Relaxed structures from a DFT study of Ruddlesden-Popper Ca3Hf2O7; (001) film at 0% biaxial strain

They can include metastable forms, forms that only their symmetry keeps from distorting, and reference structures, such as a clean host or a free molecule. Many lattices were held, and may come from another functional. Learned potentials proposed many of the starting structures, and made any amorphous part.

A crystal, started in the Ruddlesden–Popper n = 2 structure (Ca3Hf2O7), relaxed in PBEsol while clamped as a (001) film:
{"group": "Cmc2_1", "cell": {"a": 19.703, "b": 5.66, "c": 5.66}, "sites": [["Ca", "4a", 0, 0.2427, 0.4537], ["Ca", "8b", 0.1926, 0.2369, 0.5497], ["Hf", "8b", 0.1014, 0.2513, 0.0007], ["O", "4a", 0, 0.3536, 0.0375], ["O", "8b", 0.0797, 0.0527, 0.6953], ["O", "8b", 0.1219, 0.4484, 0.2997], ["O", "8b", 0.2012, 0.1536, 0.9568]]}

A crystal, started in the Ruddlesden–Popper n = 2 structure (Ca3Hf2O7), relaxed in r2SCAN+rVV10 while clamped as a (001) film:
{"group": "Cmc2_1", "cell": {"a": 19.742, "b": 5.661, "c": 5.661}, "sites": [["Ca", "4a", 0, 0.2423, 0.4534], ["Ca", "8b", 0.1925, 0.2379, 0.5491], ["Hf", "8b", 0.1012, 0.2513, 0.0004], ["O", "4a", 0, 0.3525, 0.036], ["O", "8b", 0.0798, 0.0518, 0.6963], ["O", "8b", 0.1213, 0.4489, 0.299], ["O", "8b", 0.2011, 0.155, 0.9583]]}

A crystal, started in the Ruddlesden–Popper n = 2 structure (Ca3Hf2O7), relaxed in LDA while clamped as a (001) film:
{"group": "Cmc2_1", "cell": {"a": 19.483, "b": 5.608, "c": 5.608}, "sites": [["Ca", "4a", 0, 0.2415, 0.4514], ["Ca", "8b", 0.1929, 0.2383, 0.5515], ["Hf", "8b", 0.1014, 0.2512, 0.0007], ["O", "4a", 0, 0.357, 0.0392], ["O", "8b", 0.0791, 0.0532, 0.6948], ["O", "8b", 0.1227, 0.4482, 0.3001], ["O", "8b", 0.2015, 0.1504, 0.9555]]}
